Relaxed structures from a DFT study of interstitial H in amorphous In-Ga oxide (In:Ga = 1:1)

They can include metastable forms and reference structures, such as a clean host or a free molecule. Learned potentials proposed many of the starting structures, and made any amorphous part.

A periodic cell (Ga36HIn36O108, charge -1), relaxed in r2SCAN:
181
Lattice="13.2311 0 0 0 13.2311 0 0 0 13.2311" pbc="T T T"
In 3.089 0.599 0.058
Ga 0.905 3.354 0.072
O 6.948 6.557 0.142
O 6.691 3.832 0.168
In 11.308 1.076 0.27
O 9.132 4.96 0.379
In 5.018 10.477 0.468
O 4.122 8.499 0.805
O 6.698 9.113 0.803
In 10.996 4.256 0.854
O 12.525 5.548 0.93
O 12.776 2.544 1.046
O 1.867 4.55 1.041
O 9.252 11.665 1.072
Ga 0.275 9.078 1.208
O 4.682 5.702 1.291
O 1.71 7.56 1.277
Ga 7.607 5.17 1.38
O 6.324 11.781 1.435
O 12.276 13.004 1.492
In 5.992 2.487 1.622
O 11.892 10.076 1.616
O 1.98 0.699 1.826
O 9.783 1.278 1.87
In 5.728 7.537 1.87
Ga 3.426 4.628 2.035
In 7.794 10.359 2.076
O 4.074 2.937 2.319
Ga 2.977 8.79 2.295
O 1.548 9.963 2.275
In 0.727 5.975 2.398
Ga 9.373 12.812 2.527
O 4.2 0.076 2.576
In 2.489 11.868 2.635
Ga 11.055 8.687 2.74
O 9.295 9.121 2.66
O 4.067 10.391 2.655
Ga 12.121 11.537 2.72
In 0.13 1.114 2.756
O 7.183 3.894 2.763
O 7.206 6.402 2.796
O 12.865 7.922 2.764
O 10.406 4.037 2.858
Ga 5.946 12.76 2.923
O 6.69 1.238 3.162
Ga 3.257 1.561 3.264
Ga 10.294 2.3 3.351
O 10.332 6.962 3.411
O 2.487 5.308 3.466
O 6.702 9.016 3.546
O 7.937 12.088 3.52
O 0.453 12.189 3.54
O 3.998 7.858 3.624
O 10.681 12.264 3.714
O 1.597 2.168 3.97
O 12.807 5.327 4.036
Ga 10.973 5.394 4.025
In 8.441 7.741 4.044
O 11.875 1.728 4.137
Ga 6.67 5.04 4.159
O 11.768 9.842 4.181
In 5.044 9.819 4.427
Ga 0.002 8.604 4.471
O 5.504 11.98 4.636
O 9.239 1.577 4.678
O 4.878 5.082 4.715
Ga 3.427 6.361 4.661
Ga 7.408 1.844 4.803
O 2.663 12.335 4.786
O 1.477 7.182 4.942
O 4.188 1.59 4.982
O 1.159 9.804 5.209
O 7.744 6.105 5.265
Ga 1.028 11.629 5.361
In 10.907 0.282 5.451
O 6.878 3.487 5.521
Ga 4.183 13.024 5.523
In 7.475 11.967 5.585
Ga 1.407 2.732 5.671
O 10.566 4.794 5.71
Ga 0.122 6.011 5.668
O 12.253 7.673 5.808
O 9.256 8.794 5.772
In 10.815 10.231 5.935
In 4.72 3.4 6.012
O 12.581 12.263 6.021
O 6.953 0.671 6.164
O 3.917 9.757 6.164
O 0.159 3.976 6.287
In 2.27 8.518 6.447
O 6.784 10.174 6.376
O 9.514 11.944 6.424
In 8.614 4.789 6.548
O 3.555 6.808 6.528
O 2.717 3.561 6.713
O 1.423 1.326 6.943
In 11.463 3.311 6.966
Ga 8.049 8.948 7.106
O 11.714 1.239 7.2
O 9.412 3.015 7.324
O 1.477 11.611 7.345
O 4.464 12.87 7.327
Ga 0.053 0.146 7.387
O 0.368 6.365 7.486
Ga 12.536 7.956 7.661
In 5.219 9.384 7.667
O 11.934 9.891 7.665
O 6.706 7.985 7.89
O 4.675 2.5 8.007
In 6.082 0.826 8.143
O 1.031 8.873 8.095
Ga 2.805 2.055 8.159
In 0.898 4.554 8.307
O 8.657 5.835 8.307
Ga 3.878 6.321 8.296
Ga 9.009 11.741 8.271
O 5.451 5.353 8.48
O 8.886 9.867 8.46
Ga 0.277 10.742 8.627
O 7.334 12.35 8.568
In 3.121 11.994 8.666
O 12.129 4.075 8.833
O 7.084 2.568 8.922
Ga 8.905 2.696 9.018
O 11.256 7.624 8.959
O 3.833 8.118 8.961
O 13.078 12.583 9.05
O 2.595 5.397 9.193
O 4.821 10.611 9.3
O 10.442 11.723 9.333
O 2.632 0.638 9.399
Ga 5.764 3.78 9.421
O 1.693 2.912 9.468
In 7.055 6.613 9.455
In 10.69 9.579 9.567
O 9.563 1.103 9.7
In 10.092 6.101 9.797
In 1.774 8.604 10.026
O 1.973 10.842 10.01
In 11.439 0.117 10.059
O 9.601 3.889 10.228
O 12.877 9.649 10.166
O 5.524 0.357 10.27
In 6.376 11.703 10.382
O 8.675 7.464 10.636
Ga 4.74 9.069 10.617
Ga 1.362 1.245 10.7
O 6.889 4.817 10.74
In 11.798 3.536 10.838
O 12.712 1.567 10.875
O 4.738 3.167 10.851
O 5.857 7.62 10.945
In 2.648 4.134 10.956
Ga 8.761 0.544 11.274
O 1.308 7.1 11.328
O 11.243 5.535 11.404
Ga 5.699 1.686 11.538
O 8.114 12.081 11.462
O 3.166 9.09 11.566
O 10.761 10.286 11.634
O 0.46 4.316 11.747
O 5.829 10.211 11.7
O 7.594 1.841 11.78
O 3.656 5.643 11.891
Ga 2.049 11.239 11.907
O 1.645 13.061 11.879
In 8.443 3.804 12
Ga 12.462 9.75 11.991
O 10.389 13.119 12.039
O 2.149 2.352 12.234
In 7.504 8.28 12.224
In 12.881 6.365 12.27
In 5.577 5.339 12.388
H 8.632 9.725 12.528
Ga 9.475 11.274 12.518
O 10.583 2.832 12.555
In 2.87 7.321 12.772
O 0.729 10.359 12.828
O 12.443 8.243 13.049
O 5.048 1.347 13.215
O 3.363 11.665 13.214

A periodic cell (Ga36HIn36O108, charge -1), relaxed in HSE06:
181
Lattice="13.2311 0 0 0 13.2311 0 0 0 13.2311" pbc="T T T"
In 3.087 0.604 0.057
Ga 0.907 3.363 0.07
O 6.922 6.539 0.139
O 6.676 3.813 0.173
In 11.315 1.091 0.272
O 9.112 4.943 0.381
In 5.003 10.476 0.475
O 4.115 8.489 0.806
O 6.683 9.099 0.799
In 10.985 4.276 0.85
O 12.522 5.548 0.917
O 12.797 2.53 1.04
O 1.853 4.537 1.072
O 9.236 11.639 1.059
Ga 0.267 9.076 1.214
O 4.684 5.676 1.305
O 1.702 7.552 1.267
Ga 7.584 5.161 1.381
O 6.315 11.751 1.457
O 12.291 13.013 1.472
In 5.978 2.484 1.635
O 11.894 10.071 1.641
O 1.999 0.69 1.828
O 9.784 1.257 1.856
In 5.715 7.52 1.855
Ga 3.415 4.624 2.053
In 7.785 10.336 2.071
O 4.071 2.935 2.338
Ga 2.969 8.778 2.287
O 1.555 9.96 2.25
In 0.719 5.977 2.395
Ga 9.373 12.79 2.506
O 4.2 0.062 2.598
In 2.492 11.86 2.64
In 0.148 1.114 2.735
O 9.283 9.101 2.657
O 4.055 10.382 2.652
Ga 12.14 11.557 2.695
O 7.167 3.893 2.757
O 7.184 6.396 2.795
O 12.865 7.927 2.775
Ga 11.049 8.694 2.762
O 10.427 4.021 2.85
Ga 5.946 12.751 2.928
O 6.693 1.228 3.157
Ga 3.262 1.548 3.272
Ga 10.299 2.281 3.332
O 10.325 6.955 3.417
O 2.481 5.331 3.469
O 7.947 12.074 3.512
O 0.468 12.183 3.525
O 3.987 7.852 3.618
O 6.7 9.014 3.553
O 10.693 12.26 3.681
O 1.603 2.144 3.98
O 12.805 5.348 4.039
Ga 10.973 5.387 4.019
In 8.427 7.721 4.029
O 11.879 1.698 4.092
Ga 6.66 5.018 4.165
O 11.745 9.821 4.21
In 5.034 9.807 4.403
Ga 13.224 8.6 4.487
O 5.513 11.961 4.638
O 9.25 1.569 4.667
O 4.873 5.074 4.732
Ga 3.428 6.363 4.672
Ga 7.419 1.827 4.803
O 2.674 12.318 4.79
O 4.194 1.57 4.985
O 1.461 7.188 4.971
O 7.753 6.075 5.247
O 1.16 9.802 5.201
In 10.93 0.255 5.409
Ga 1.042 11.625 5.367
O 6.863 3.461 5.506
Ga 4.194 13.007 5.525
In 7.487 11.952 5.565
Ga 1.411 2.722 5.675
O 10.578 4.795 5.708
Ga 0.11 6.016 5.678
O 12.247 7.682 5.832
O 9.222 8.749 5.776
In 4.723 3.374 5.998
In 10.777 10.15 5.953
O 12.633 12.303 6.011
O 3.945 9.712 6.146
O 6.972 0.645 6.162
O 0.166 3.965 6.287
In 2.269 8.532 6.447
O 6.803 10.197 6.415
O 9.527 11.909 6.404
O 3.532 6.805 6.534
In 8.642 4.827 6.561
O 2.732 3.535 6.707
O 1.421 1.329 6.956
In 11.463 3.319 6.967
O 11.69 1.254 7.14
Ga 8.04 8.948 7.123
O 9.414 3.065 7.347
O 4.465 12.877 7.332
Ga 0.023 0.193 7.376
O 1.515 11.552 7.355
O 0.309 6.329 7.501
Ga 12.537 7.945 7.684
In 5.221 9.389 7.669
O 11.942 9.899 7.654
O 6.701 7.997 7.908
O 4.689 2.497 7.999
In 6.094 0.826 8.139
O 1.029 8.843 8.1
Ga 2.819 2.057 8.158
In 0.896 4.541 8.306
O 8.651 5.856 8.321
Ga 3.865 6.334 8.303
Ga 9.013 11.739 8.252
O 8.928 9.867 8.44
O 5.435 5.369 8.516
Ga 0.28 10.753 8.601
O 7.357 12.372 8.595
In 3.119 12.004 8.672
O 12.153 4.016 8.834
O 7.087 2.572 8.928
Ga 8.907 2.719 9.032
O 11.242 7.654 8.976
O 3.825 8.133 8.952
O 13.062 12.592 9.011
O 2.579 5.402 9.189
O 4.838 10.621 9.29
O 10.434 11.751 9.332
O 2.631 0.643 9.393
Ga 5.762 3.781 9.422
O 1.72 2.92 9.469
In 7.037 6.616 9.469
In 10.722 9.623 9.554
O 9.592 1.142 9.719
In 10.075 6.133 9.814
In 1.787 8.63 10.024
O 1.994 10.856 10.03
In 11.449 0.123 10.067
O 9.591 3.913 10.248
O 12.884 9.689 10.154
O 5.54 0.375 10.271
In 6.379 11.729 10.393
Ga 4.745 9.112 10.621
Ga 1.374 1.268 10.701
O 8.645 7.416 10.669
In 11.803 3.547 10.84
O 6.866 4.823 10.758
O 12.723 1.574 10.852
O 4.74 3.171 10.854
O 5.874 7.683 10.932
In 2.647 4.149 10.952
Ga 8.775 0.558 11.271
O 1.296 7.136 11.325
O 11.275 5.553 11.366
Ga 5.704 1.696 11.545
O 8.126 12.099 11.459
O 3.173 9.081 11.56
O 10.758 10.284 11.63
O 0.469 4.328 11.75
O 5.782 10.281 11.713
O 7.602 1.849 11.779
O 3.644 5.644 11.913
Ga 2.039 11.263 11.918
O 1.663 13.086 11.877
In 8.42 3.818 11.995
Ga 12.464 9.756 11.982
O 10.401 13.136 12.042
O 2.154 2.369 12.232
In 7.502 8.254 12.237
In 12.886 6.375 12.265
In 5.553 5.304 12.41
H 8.612 9.709 12.494
Ga 9.475 11.281 12.504
O 10.619 2.854 12.563
In 2.858 7.338 12.758
O 0.715 10.38 12.82
O 12.453 8.254 13.04
O 5.038 1.351 13.216
O 3.353 11.672 13.224

A periodic cell (Ga36In36O108), relaxed in r2SCAN:
180
Lattice="13.2311 0 0 0 13.2311 0 0 0 13.2311" pbc="T T T"
In 3.075 0.594 0.058
Ga 0.909 3.375 0.095
O 6.896 6.499 0.133
O 6.701 3.781 0.182
In 11.337 1.127 0.287
O 9.117 4.976 0.375
In 5.059 10.483 0.409
O 6.932 9.124 0.656
O 4.227 8.524 0.801
In 10.984 4.296 0.87
O 12.543 5.547 0.942
O 1.88 4.572 1.049
O 12.795 2.553 1.073
O 9.281 11.682 1.081
Ga 0.302 9.1 1.207
O 4.665 5.718 1.287
O 1.768 7.589 1.28
Ga 7.598 5.129 1.39
O 6.338 11.746 1.436
O 12.257 13.012 1.505
In 5.98 2.454 1.645
O 11.903 10.089 1.613
O 1.986 0.683 1.839
In 5.8 7.545 1.831
O 9.794 1.293 1.881
Ga 3.432 4.638 2.059
In 7.835 10.368 2.081
O 4.071 2.942 2.334
Ga 3.022 8.81 2.285
O 1.583 9.982 2.258
In 0.746 5.998 2.406
O 4.216 0.082 2.574
O 4.093 10.412 2.64
Ga 9.386 12.836 2.553
Ga 11.085 8.69 2.737
O 9.33 9.157 2.714
Ga 12.122 11.539 2.741
In 2.503 11.874 2.662
In 0.135 1.109 2.776
O 7.161 3.88 2.779
O 7.235 6.387 2.784
O 12.901 7.94 2.764
O 10.401 4.044 2.87
Ga 5.948 12.738 2.927
O 6.706 1.214 3.172
Ga 3.265 1.56 3.28
Ga 10.304 2.308 3.372
O 10.353 6.963 3.385
O 6.682 8.995 3.438
O 2.489 5.326 3.484
O 7.947 12.08 3.519
O 0.457 12.193 3.549
O 4.003 7.877 3.635
O 10.685 12.27 3.737
O 1.605 2.167 3.979
O 12.819 5.343 4.043
Ga 10.987 5.401 4.028
In 8.461 7.731 4.025
O 11.88 1.735 4.169
Ga 6.663 5.04 4.168
O 11.794 9.856 4.177
In 5.052 9.802 4.414
Ga 0.025 8.611 4.48
O 5.511 11.97 4.642
O 9.24 1.567 4.687
O 4.878 5.094 4.73
Ga 3.43 6.385 4.672
Ga 7.408 1.841 4.814
O 2.668 12.347 4.801
O 4.203 1.588 4.995
O 1.471 7.206 4.962
O 1.164 9.815 5.238
O 7.742 6.117 5.263
Ga 1.032 11.637 5.371
In 10.912 0.287 5.48
O 6.88 3.488 5.529
Ga 4.196 13.021 5.539
In 7.487 11.966 5.588
Ga 1.416 2.743 5.677
O 10.581 4.809 5.716
Ga 0.117 6.031 5.675
O 12.24 7.701 5.814
O 9.253 8.779 5.765
In 10.818 10.208 5.926
In 4.721 3.406 6.026
O 12.59 12.283 6.025
O 6.958 0.663 6.178
O 3.912 9.755 6.153
O 0.159 3.975 6.299
O 6.784 10.15 6.329
O 9.526 11.938 6.449
In 8.626 4.8 6.535
O 3.541 6.818 6.537
In 2.256 8.531 6.493
O 2.722 3.568 6.725
O 1.433 1.331 6.949
In 11.47 3.312 6.977
Ga 8.043 8.936 7.094
O 11.708 1.226 7.275
O 9.415 3.028 7.316
O 4.459 12.857 7.346
Ga 0.083 0.139 7.39
O 1.46 11.611 7.367
O 0.356 6.383 7.491
Ga 12.506 7.965 7.671
In 5.215 9.406 7.652
O 11.894 9.903 7.688
O 6.691 7.994 7.886
O 4.667 2.49 8.031
In 6.077 0.811 8.152
Ga 2.798 2.052 8.173
O 0.985 8.889 8.152
In 0.89 4.567 8.306
O 8.657 5.839 8.313
Ga 3.862 6.321 8.298
Ga 9.026 11.73 8.288
O 5.429 5.332 8.468
O 8.87 9.862 8.453
O 7.341 12.334 8.585
Ga 0.228 10.739 8.66
In 3.097 11.985 8.686
O 12.113 4.112 8.841
O 7.073 2.564 8.916
O 3.806 8.132 8.941
Ga 8.886 2.719 9.003
O 11.234 7.621 8.972
O 13.063 12.582 9.051
O 2.576 5.412 9.204
O 4.801 10.614 9.304
O 2.618 0.633 9.422
Ga 5.743 3.761 9.419
In 7.027 6.58 9.412
O 1.681 2.915 9.47
O 10.381 11.714 9.469
In 10.623 9.554 9.612
O 9.514 1.095 9.651
In 10.095 6.087 9.794
In 11.421 0.201 9.935
O 1.919 10.823 10.033
In 1.767 8.604 10.061
O 9.603 3.882 10.229
O 12.727 9.729 10.236
O 5.548 0.338 10.289
In 6.393 11.679 10.382
O 8.668 7.537 10.619
Ga 4.728 9.04 10.575
Ga 1.341 1.254 10.714
O 6.898 4.81 10.739
In 11.803 3.56 10.849
O 12.69 1.588 10.853
O 4.748 3.172 10.885
O 5.805 7.553 10.881
In 2.618 4.138 10.958
Ga 8.727 0.537 11.223
O 11.225 5.557 11.422
O 1.31 7.114 11.363
O 8.126 12.059 11.533
Ga 5.696 1.673 11.554
O 3.194 9.067 11.577
O 5.904 10.127 11.651
O 7.593 1.833 11.772
O 0.453 4.327 11.761
O 10.511 10.095 11.82
O 3.649 5.629 11.882
Ga 1.987 11.259 11.918
O 1.588 13.076 11.908
In 8.451 3.791 12.005
O 10.414 13.196 12.012
Ga 12.337 9.746 12.064
O 2.137 2.358 12.242
In 7.429 8.143 12.153
In 12.879 6.373 12.283
In 5.543 5.229 12.394
Ga 9.635 11.518 12.541
O 10.594 2.865 12.572
In 2.917 7.308 12.788
O 0.661 10.368 12.825
O 12.428 8.231 13.095
O 3.395 11.661 13.128
O 5.039 1.33 13.225

A periodic cell (Ga36HIn36O108, charge +1), relaxed in r2SCAN:
181
Lattice="13.2311 0 0 0 13.2311 0 0 0 13.2311" pbc="T T T"
O 8.304 9.635 0.018
In 3.042 0.704 0.08
Ga 0.83 3.407 0.053
O 6.737 3.933 0.165
O 6.913 6.759 0.235
In 11.248 1.036 0.325
O 9.193 5.07 0.299
In 4.859 10.566 0.409
O 4.304 8.549 0.807
In 11.005 4.188 0.948
O 1.817 4.633 0.97
O 12.447 5.599 1.001
O 12.728 2.573 1.06
O 9.318 11.833 1.103
O 4.605 5.714 1.229
Ga 0.251 9.162 1.207
O 1.794 7.601 1.278
Ga 7.687 5.201 1.372
O 6.303 11.615 1.417
In 5.989 2.525 1.596
O 11.852 10.11 1.646
O 12.279 13.041 1.568
O 1.968 0.75 1.864
O 9.795 1.353 1.933
Ga 3.369 4.614 1.994
In 5.632 7.416 1.995
In 7.918 10.371 1.984
O 1.554 10.005 2.232
O 4.048 2.939 2.274
Ga 2.993 8.828 2.269
In 0.723 6.034 2.413
O 4.209 0.066 2.525
O 4.027 10.422 2.649
Ga 9.366 12.891 2.607
O 7.215 3.891 2.727
In 2.458 11.906 2.678
In 0.119 1.151 2.819
O 7.247 6.38 2.793
O 12.909 7.969 2.768
Ga 11.075 8.728 2.791
Ga 12.101 11.566 2.779
O 10.354 4.08 2.915
O 9.341 9.291 2.949
Ga 5.951 12.719 2.881
O 6.683 1.222 3.103
O 6.638 8.992 3.193
Ga 3.269 1.561 3.271
Ga 10.293 2.343 3.437
O 2.477 5.316 3.438
O 10.346 6.987 3.356
O 7.897 12.102 3.49
O 4.022 7.84 3.589
O 0.449 12.208 3.587
O 10.668 12.3 3.784
O 1.609 2.202 3.998
Ga 10.996 5.445 4.044
In 8.459 7.728 4.042
Ga 6.68 5.009 4.14
O 12.828 5.336 4.06
O 11.875 1.784 4.222
O 11.833 9.884 4.211
In 5.097 9.817 4.368
Ga 0.06 8.643 4.479
O 5.503 11.962 4.611
O 9.214 1.548 4.701
O 4.882 5.069 4.672
Ga 3.421 6.353 4.657
Ga 7.373 1.791 4.771
O 2.664 12.378 4.807
O 1.524 7.206 4.929
O 4.234 1.575 4.958
O 7.732 6.099 5.246
O 1.207 9.826 5.248
Ga 1.044 11.654 5.41
In 10.916 0.304 5.522
O 6.887 3.459 5.485
Ga 4.208 13.014 5.536
In 7.481 11.945 5.568
Ga 1.401 2.763 5.7
O 10.563 4.803 5.709
Ga 0.175 6.04 5.671
O 12.295 7.679 5.788
O 9.298 8.704 5.801
In 10.787 10.217 5.921
In 4.724 3.392 5.996
O 3.969 9.717 6.111
O 12.607 12.313 6.072
O 6.923 0.637 6.152
O 6.8 10.073 6.222
O 0.169 4.011 6.382
O 9.502 11.924 6.437
In 8.587 4.697 6.463
O 3.572 6.793 6.518
In 2.306 8.522 6.489
O 2.746 3.57 6.704
O 1.43 1.351 6.963
In 11.473 3.357 6.995
Ga 8.057 8.897 7.087
O 11.727 1.288 7.277
O 9.439 2.99 7.334
O 4.47 12.825 7.343
Ga 0.065 0.188 7.434
O 1.504 11.616 7.387
O 0.471 6.44 7.474
Ga 12.587 8.001 7.633
In 5.239 9.398 7.649
O 11.94 9.889 7.644
O 6.706 7.975 7.886
O 4.691 2.477 7.998
Ga 2.801 2.092 8.15
In 6.082 0.773 8.153
O 8.654 5.759 8.205
O 1.061 8.919 8.15
Ga 3.909 6.318 8.284
Ga 9.001 11.707 8.286
In 0.858 4.656 8.397
O 5.473 5.313 8.449
O 8.866 9.829 8.45
Ga 0.248 10.754 8.611
O 7.307 12.272 8.563
In 3.123 12.016 8.726
O 7.097 2.516 8.933
O 11.987 4.365 8.91
O 11.327 7.605 8.928
O 3.875 8.109 8.946
Ga 8.913 2.64 9.015
O 13.086 12.58 9.077
O 2.642 5.383 9.2
O 4.848 10.563 9.338
O 10.447 11.67 9.331
O 2.625 0.687 9.421
Ga 5.773 3.735 9.38
In 7.099 6.538 9.373
O 1.653 2.963 9.459
In 10.22 5.975 9.512
In 10.664 9.527 9.556
O 9.526 1.05 9.709
In 11.418 0.079 10.061
In 1.732 8.647 10.116
O 1.988 10.879 10.103
O 9.626 3.87 10.228
O 12.832 9.694 10.194
O 5.524 0.282 10.286
In 6.383 11.627 10.422
O 8.78 7.356 10.525
Ga 4.754 8.98 10.604
Ga 1.315 1.319 10.662
O 12.673 1.611 10.74
O 6.92 4.79 10.728
O 4.763 3.106 10.808
In 11.714 3.475 10.855
In 2.791 4.092 10.911
O 5.928 7.543 10.898
Ga 8.777 0.472 11.315
O 1.305 7.053 11.349
Ga 5.708 1.63 11.521
O 11.066 5.78 11.497
O 8.127 12.004 11.485
O 3.211 8.969 11.588
O 10.589 10.135 11.664
O 7.596 1.78 11.82
O 0.2 4.339 11.778
O 3.728 5.637 11.841
O 5.829 10.101 11.777
Ga 1.881 11.41 11.921
O 1.517 13.215 11.935
In 8.437 3.743 12.002
Ga 12.35 9.778 12.008
O 10.436 13.137 12.021
H 10.322 5.981 12.097
In 7.633 8.167 12.056
O 2.106 2.468 12.209
In 5.66 5.454 12.351
In 12.909 6.384 12.364
O 10.533 2.847 12.592
Ga 9.342 11.104 12.636
In 2.923 7.254 12.798
O 0.607 10.461 12.825
O 12.456 8.275 13.075
O 5.03 1.384 13.206
O 3.268 11.766 13.156

A periodic cell (Ga36HIn36O108, charge +1), relaxed in HSE06:
181
Lattice="13.2311 0 0 0 13.2311 0 0 0 13.2311" pbc="T T T"
Ga 0.83 3.423 0.047
In 3.039 0.716 0.08
O 6.743 3.888 0.182
O 6.888 6.711 0.235
In 11.252 1.058 0.328
O 9.179 5.058 0.312
In 4.826 10.581 0.429
O 4.308 8.541 0.81
In 11.011 4.214 0.94
O 12.738 2.573 1.047
O 1.81 4.612 1.008
O 12.458 5.609 0.992
O 9.295 11.789 1.084
Ga 0.239 9.17 1.209
O 4.641 5.658 1.27
O 1.803 7.58 1.269
Ga 7.672 5.177 1.385
O 6.285 11.588 1.446
In 5.978 2.513 1.622
O 12.286 13.056 1.551
O 11.854 10.106 1.671
O 1.983 0.752 1.864
O 9.783 1.322 1.916
Ga 3.363 4.602 2.019
In 5.614 7.395 2.003
In 7.898 10.345 1.979
O 1.567 9.998 2.192
O 4.049 2.929 2.298
Ga 2.989 8.81 2.261
In 0.725 6.035 2.415
O 4.207 0.053 2.545
Ga 9.363 12.857 2.578
O 7.202 3.882 2.738
O 4.012 10.407 2.657
In 2.46 11.897 2.666
In 0.135 1.154 2.795
O 7.234 6.369 2.792
O 12.917 7.974 2.774
Ga 11.074 8.723 2.806
Ga 12.113 11.585 2.753
O 10.383 4.058 2.903
O 9.318 9.224 2.88
Ga 5.947 12.71 2.892
O 6.685 1.208 3.11
O 6.624 8.975 3.197
Ga 3.268 1.546 3.281
Ga 10.293 2.318 3.409
O 10.358 6.971 3.376
O 2.476 5.328 3.45
O 7.906 12.081 3.486
O 4.014 7.825 3.581
O 0.462 12.195 3.564
O 10.675 12.293 3.752
O 1.609 2.18 4.01
Ga 11.005 5.422 4.045
In 8.462 7.696 4.022
O 12.835 5.347 4.066
O 11.876 1.752 4.169
Ga 6.673 4.992 4.152
O 11.8 9.856 4.235
In 5.091 9.812 4.354
Ga 0.044 8.635 4.494
O 5.508 11.949 4.615
O 9.226 1.547 4.692
O 4.883 5.061 4.698
Ga 3.423 6.352 4.672
Ga 7.388 1.782 4.777
O 2.669 12.364 4.801
O 4.237 1.559 4.963
O 1.517 7.209 4.951
O 7.748 6.072 5.231
O 1.2 9.823 5.238
Ga 1.053 11.65 5.403
In 10.936 0.287 5.479
O 6.886 3.443 5.489
Ga 4.209 12.999 5.537
In 7.49 11.94 5.554
Ga 1.402 2.754 5.705
O 10.567 4.789 5.708
Ga 0.175 6.042 5.681
O 12.295 7.674 5.809
O 9.259 8.697 5.775
In 10.757 10.169 5.935
In 4.727 3.366 5.985
O 3.992 9.674 6.096
O 12.642 12.338 6.054
O 6.94 0.621 6.153
O 6.803 10.103 6.253
O 0.176 4 6.391
O 9.511 11.904 6.422
In 8.599 4.711 6.474
O 3.55 6.791 6.531
In 2.304 8.535 6.482
O 2.76 3.543 6.695
O 1.429 1.351 6.972
In 11.473 3.366 7.004
Ga 8.045 8.912 7.081
O 11.716 1.302 7.213
O 4.462 12.846 7.348
Ga 0.042 0.219 7.418
O 9.445 3.023 7.356
O 1.528 11.572 7.39
O 0.438 6.414 7.489
O 11.942 9.888 7.632
Ga 12.587 7.987 7.65
In 5.237 9.39 7.652
O 6.711 7.981 7.882
O 4.705 2.487 7.996
In 6.089 0.783 8.15
Ga 2.815 2.094 8.141
O 1.058 8.9 8.149
O 8.638 5.751 8.224
Ga 3.897 6.337 8.299
Ga 9.004 11.711 8.273
In 0.854 4.649 8.405
O 8.903 9.831 8.419
O 5.46 5.341 8.502
Ga 0.241 10.759 8.58
O 7.328 12.303 8.589
In 3.113 12.027 8.724
O 7.102 2.53 8.938
O 11.993 4.348 8.915
O 11.306 7.619 8.93
O 3.869 8.128 8.944
Ga 8.917 2.654 9.028
O 13.067 12.582 9.036
O 2.629 5.396 9.21
O 4.865 10.583 9.31
O 10.441 11.687 9.332
O 2.624 0.695 9.409
Ga 5.789 3.75 9.392
In 7.086 6.556 9.384
O 1.683 2.978 9.455
In 10.208 5.983 9.516
In 10.686 9.558 9.539
O 9.551 1.073 9.715
In 11.429 0.081 10.066
In 1.748 8.675 10.105
O 2.007 10.897 10.125
O 9.629 3.88 10.246
O 12.83 9.723 10.179
O 5.535 0.319 10.283
In 6.376 11.673 10.427
O 8.781 7.294 10.547
Ga 4.767 9.051 10.616
Ga 1.33 1.347 10.654
O 12.688 1.626 10.693
O 4.781 3.128 10.823
O 6.909 4.811 10.765
In 11.718 3.477 10.858
In 2.818 4.103 10.9
O 5.976 7.655 10.876
Ga 8.8 0.479 11.312
O 1.29 7.097 11.346
Ga 5.724 1.645 11.534
O 11.077 5.803 11.489
O 8.139 12.017 11.477
O 3.214 8.971 11.576
O 10.574 10.122 11.657
O 7.615 1.788 11.811
O 0.182 4.354 11.787
O 5.729 10.239 11.787
O 1.549 0.015 11.923
O 3.721 5.638 11.88
Ga 1.868 11.434 11.935
In 8.439 3.752 12.008
Ga 12.345 9.787 11.994
O 10.465 13.182 12.012
H 10.331 6.006 12.076
In 7.672 8.073 12.083
O 2.11 2.498 12.198
In 5.633 5.38 12.404
In 12.911 6.399 12.36
O 10.553 2.873 12.601
Ga 9.296 11.058 12.621
In 2.909 7.284 12.773
O 0.574 10.499 12.815
O 12.469 8.291 13.066
O 5.021 1.392 13.207
O 8.233 9.614 13.22
O 3.222 11.775 13.215
